Relaxed surfaces of Co8Zn9Ir15 (P3m1)

Miller indices refer to the conventional cell with roughly a = 5.4 Å, c = 16.7 Å. A slab's termination, or an adsorbate's site, needn't be the most stable one. Unless it was free, the lattice is the bulk crystal's, which may come from another functional.

A (0001) slab (8 Co, 15 Ir and 9 Zn atoms, net moment 23.4 μB), relaxed in r2SCAN with the first 16 atoms held:
32
Lattice="5.4256 0 0 -2.7128 4.6987 0 0 0 28.9296" pbc="T T F"
Zn 0 0 5.885
Zn 2.713 0.001 5.883
Zn 1.357 2.349 5.883
Zn 4.068 2.349 5.883
Ir 1.356 0.783 8.078
Ir 4.07 0.783 8.078
Ir 0 3.132 8.072
Ir 2.713 3.133 8.078
Co 0 0 10.122
Co -1.352 2.352 10.111
Co 1.352 2.352 10.111
Co 0 4.694 10.111
Ir 1.357 0.783 12.149
Ir 4.069 0.783 12.149
Ir 0 3.132 12.148
Ir 2.713 3.132 12.149
Zn 0 0 14.311
Zn 2.713 0.003 14.299
Zn 1.359 2.348 14.299
Zn 4.067 2.348 14.299
Ir 0 3.132 16.434
Ir 1.363 0.787 16.459
Ir 4.063 0.787 16.459
Ir 2.713 3.125 16.459
Co 0 0 18.488
Co -1.313 2.375 18.506
Co 1.313 2.375 18.506
Co 0 4.648 18.506
Ir 1.363 0.787 20.464
Ir 4.063 0.787 20.464
Ir 2.713 3.125 20.464
Zn 0 3.132 20.747

A (0001) slab with N added as an adsorbate (24 Co, 45 Ir, 1 N and 27 Zn atoms, net moment 70.9 μB), relaxed in r2SCAN with the first 48 atoms held:
97
Lattice="0 9.3975 0 -8.1384 4.6987 0 0 0 28.9296" pbc="T T F"
Zn 0 0 5.885
Zn -4.068 2.349 5.883
Zn -1.357 2.349 5.883
Zn -5.426 4.7 5.883
Zn -2.713 4.699 5.885
Zn 0 4.7 5.883
Zn -6.781 7.048 5.883
Zn -4.07 7.048 5.883
Zn -1.356 7.048 5.883
Zn -5.426 9.397 5.885
Zn -2.713 9.398 5.883
Zn -6.783 11.746 5.883
Ir -1.356 0.783 8.078
Ir -5.426 3.132 8.072
Ir -2.713 3.133 8.078
Ir 0 3.132 8.072
Ir -6.782 5.482 8.078
Ir -4.069 5.482 8.078
Ir -1.357 5.482 8.078
Ir -5.426 7.832 8.078
Ir -2.713 7.831 8.072
Ir 0 7.832 8.078
Ir -6.782 10.18 8.078
Ir -4.07 10.18 8.078
Co 0 0 10.122
Co -4.074 2.352 10.111
Co -1.352 2.352 10.111
Co -5.426 4.694 10.111
Co -2.713 4.699 10.122
Co 0 4.694 10.111
Co -6.786 7.051 10.111
Co -4.065 7.051 10.111
Co -1.361 7.051 10.111
Co -5.426 9.397 10.122
Co -2.713 9.392 10.111
Co -6.778 11.749 10.111
Ir -1.357 0.783 12.149
Ir -5.426 3.132 12.148
Ir -2.713 3.132 12.149
Ir 0 3.132 12.148
Ir -6.782 5.482 12.149
Ir -4.069 5.482 12.149
Ir -1.356 5.482 12.149
Ir -5.426 7.831 12.149
Ir -2.713 7.831 12.148
Ir 0 7.831 12.149
Ir -6.782 10.181 12.149
Ir -4.069 10.181 12.149
Zn 0 0 14.306
Zn -4.068 2.349 14.293
Zn -1.356 2.346 14.298
Zn -5.429 4.7 14.298
Zn -2.713 4.699 14.304
Zn 0 4.7 14.293
Zn -6.783 7.045 14.298
Zn -4.071 7.047 14.293
Zn -1.354 7.05 14.298
Zn -5.426 9.397 14.304
Zn -2.71 9.399 14.298
Zn -6.785 11.749 14.298
Ir -5.419 3.129 16.436
Ir -2.71 3.125 16.448
Ir 0 3.14 16.436
Ir -4.077 5.483 16.448
Ir -1.351 5.488 16.448
Ir -5.428 7.824 16.448
Ir -2.719 7.827 16.436
Ir -6.787 10.187 16.448
Ir -4.061 10.182 16.448
Ir -1.357 0.783 16.464
Ir -6.782 5.482 16.464
Ir 0 7.831 16.464
Co 0 0 18.517
Co -4.089 2.361 18.485
Co -1.308 2.358 18.496
Co -5.442 4.652 18.496
Co -2.713 4.699 18.473
Co 0 4.676 18.485
Co -6.83 7.057 18.496
Co -4.049 7.06 18.485
Co -1.388 7.086 18.496
Co -5.426 9.397 18.473
Co -2.696 9.351 18.496
Co -6.75 11.784 18.496
Ir -2.687 3.137 20.449
Ir -4.078 5.457 20.449
Ir -1.374 5.502 20.449
Ir -5.452 7.836 20.449
Ir -6.765 10.201 20.449
Ir -4.061 10.156 20.449
Ir -1.426 0.823 20.559
Ir -6.713 5.522 20.559
Ir 0 7.751 20.559
Zn -5.362 3.096 20.702
Zn 0 3.206 20.702
Zn -2.776 7.795 20.702
N 0 0 21.558

A (0001) slab with O added as an adsorbate (24 Co, 45 Ir, 1 O and 27 Zn atoms, net moment 72.7 μB), relaxed in r2SCAN with the first 48 atoms held:
97
Lattice="0 9.3975 0 -8.1384 4.6987 0 0 0 28.9296" pbc="T T F"
Zn -5.426 3.132 5.68
Zn 0 3.132 5.68
Zn -2.713 7.831 5.68
Ir -1.363 0.787 5.964
Ir -2.713 3.125 5.964
Ir -6.775 5.486 5.964
Ir -4.076 5.486 5.964
Ir -1.35 5.486 5.964
Ir -5.426 7.824 5.964
Ir 0 7.824 5.964
Ir -6.789 10.184 5.964
Ir -4.063 10.184 5.964
Co 0 0 7.938
Co -4.112 2.374 7.923
Co -1.314 2.374 7.923
Co -5.426 4.65 7.923
Co 0 4.65 7.923
Co -2.713 4.699 7.938
Co -6.824 7.073 7.923
Co -4.027 7.073 7.923
Co -1.399 7.073 7.923
Co -2.713 9.348 7.923
Co -5.426 9.397 7.938
Co -6.74 11.771 7.923
Ir -1.356 0.783 9.971
Ir -5.426 3.132 9.998
Ir -2.713 3.132 9.971
Ir 0 3.132 9.998
Ir -6.782 5.482 9.971
Ir -4.069 5.482 9.971
Ir -1.356 5.482 9.971
Ir -5.426 7.831 9.971
Ir -2.713 7.831 9.998
Ir 0 7.831 9.971
Ir -6.782 10.181 9.971
Ir -4.069 10.181 9.971
Zn 0 0 12.128
Zn -4.068 2.349 12.131
Zn -1.358 2.349 12.131
Zn -5.426 4.7 12.131
Zn -2.713 4.699 12.128
Zn 0 4.7 12.131
Zn -6.781 7.047 12.131
Zn -4.07 7.047 12.131
Zn -1.355 7.047 12.131
Zn -5.426 9.397 12.128
Zn -2.713 9.399 12.131
Zn -6.783 11.746 12.131
Ir -1.356 0.783 14.287
Ir -5.425 3.132 14.286
Ir -2.715 3.131 14.278
Ir -6.783 5.484 14.278
Ir -4.069 5.482 14.274
Ir -1.357 5.483 14.286
Ir -8.137 7.829 14.279
Ir -5.427 7.831 14.286
Ir -2.711 7.831 14.279
Ir -0.002 7.831 14.278
Ir -6.782 10.181 14.274
Ir -4.069 10.183 14.278
Co -4.065 2.347 16.324
Co -1.357 2.372 16.321
Co -8.12 4.688 16.32
Co -5.43 4.715 16.312
Co -2.725 4.686 16.311
Co -6.787 7.046 16.324
Co -4.053 7.044 16.312
Co -1.357 7.054 16.324
Co -8.126 9.385 16.312
Co -5.421 9.414 16.311
Co -2.733 9.387 16.321
Co -6.799 11.742 16.312
Ir -1.357 0.783 18.312
Ir -5.437 3.139 18.322
Ir -4.07 5.482 18.336
Ir -1.357 5.469 18.322
Ir -5.414 7.838 18.322
Ir -6.782 10.181 18.336
Ir -2.708 3.124 18.374
Ir -0.006 3.124 18.374
Ir -6.792 5.482 18.373
Ir -2.708 7.841 18.374
Ir -0.005 7.84 18.373
Ir -4.06 10.18 18.374
Zn -4.154 2.398 20.5
Zn -5.409 4.712 20.539
Zn -2.734 4.706 20.539
Zn -4.065 7.027 20.539
Zn -1.357 6.953 20.5
Zn -6.7 7.096 20.5
Zn -8.118 9.405 20.539
Zn -5.443 9.412 20.539
Zn -6.786 11.726 20.539
Zn -1.355 2.496 20.614
Zn -8.012 4.626 20.614
Zn -2.839 9.323 20.614
O -1.356 0.783 21.473

A (0001) slab with O added as an adsorbate (24 Co, 45 Ir, 1 O and 27 Zn atoms, net moment 70.5 μB), relaxed in r2SCAN with the first 48 atoms held:
97
Lattice="0 9.3975 0 -8.1384 4.6987 0 0 0 28.9296" pbc="T T F"
Zn 0 0 5.885
Zn -4.068 2.349 5.883
Zn -1.357 2.349 5.883
Zn -5.426 4.7 5.883
Zn -2.713 4.699 5.885
Zn 0 4.7 5.883
Zn -6.781 7.048 5.883
Zn -4.07 7.048 5.883
Zn -1.356 7.048 5.883
Zn -5.426 9.397 5.885
Zn -2.713 9.398 5.883
Zn -6.783 11.746 5.883
Ir -1.356 0.783 8.078
Ir -5.426 3.132 8.072
Ir -2.713 3.133 8.078
Ir 0 3.132 8.072
Ir -6.782 5.482 8.078
Ir -4.069 5.482 8.078
Ir -1.357 5.482 8.078
Ir -5.426 7.832 8.078
Ir -2.713 7.831 8.072
Ir 0 7.832 8.078
Ir -6.782 10.18 8.078
Ir -4.07 10.18 8.078
Co 0 0 10.122
Co -4.074 2.352 10.111
Co -1.352 2.352 10.111
Co -5.426 4.694 10.111
Co -2.713 4.699 10.122
Co 0 4.694 10.111
Co -6.786 7.051 10.111
Co -4.065 7.051 10.111
Co -1.361 7.051 10.111
Co -5.426 9.397 10.122
Co -2.713 9.392 10.111
Co -6.778 11.749 10.111
Ir -1.357 0.783 12.149
Ir -5.426 3.132 12.148
Ir -2.713 3.132 12.149
Ir 0 3.132 12.148
Ir -6.782 5.482 12.149
Ir -4.069 5.482 12.149
Ir -1.356 5.482 12.149
Ir -5.426 7.831 12.149
Ir -2.713 7.831 12.148
Ir 0 7.831 12.149
Ir -6.782 10.181 12.149
Ir -4.069 10.181 12.149
Zn 0 0 14.303
Zn -4.068 2.349 14.293
Zn -1.355 2.346 14.296
Zn -5.429 4.699 14.296
Zn -2.713 4.699 14.303
Zn 0 4.7 14.293
Zn -6.783 7.045 14.296
Zn -4.071 7.047 14.293
Zn -1.354 7.051 14.296
Zn -5.426 9.397 14.303
Zn -2.709 9.398 14.296
Zn -6.784 11.75 14.296
Ir -5.421 3.13 16.437
Ir -2.709 3.125 16.445
Ir 0 3.138 16.437
Ir -4.078 5.483 16.445
Ir -1.352 5.489 16.445
Ir -5.429 7.823 16.445
Ir -2.717 7.829 16.437
Ir -6.787 10.188 16.445
Ir -4.061 10.181 16.445
Ir -1.356 0.783 16.46
Ir -6.783 5.482 16.46
Ir 0 7.832 16.46
Co 0 0 18.53
Co -1.306 2.344 18.493
Co -4.098 2.366 18.48
Co -5.456 4.658 18.493
Co -2.713 4.699 18.464
Co 0 4.666 18.48
Co -6.832 7.042 18.493
Co -4.041 7.064 18.48
Co -1.377 7.095 18.493
Co -5.426 9.397 18.464
Co -2.683 9.357 18.493
Co -6.762 11.793 18.493
Ir -2.677 3.132 20.435
Ir -4.088 5.451 20.435
Ir -1.374 5.514 20.435
Ir -5.462 7.83 20.435
Ir -4.05 10.15 20.435
Ir -6.765 10.212 20.435
Ir -1.433 0.827 20.581
Ir -6.706 5.526 20.581
Ir 0 7.743 20.581
Zn -5.362 3.096 20.704
Zn 0 3.206 20.704
Zn -2.776 7.795 20.704
O 0 0 21.692
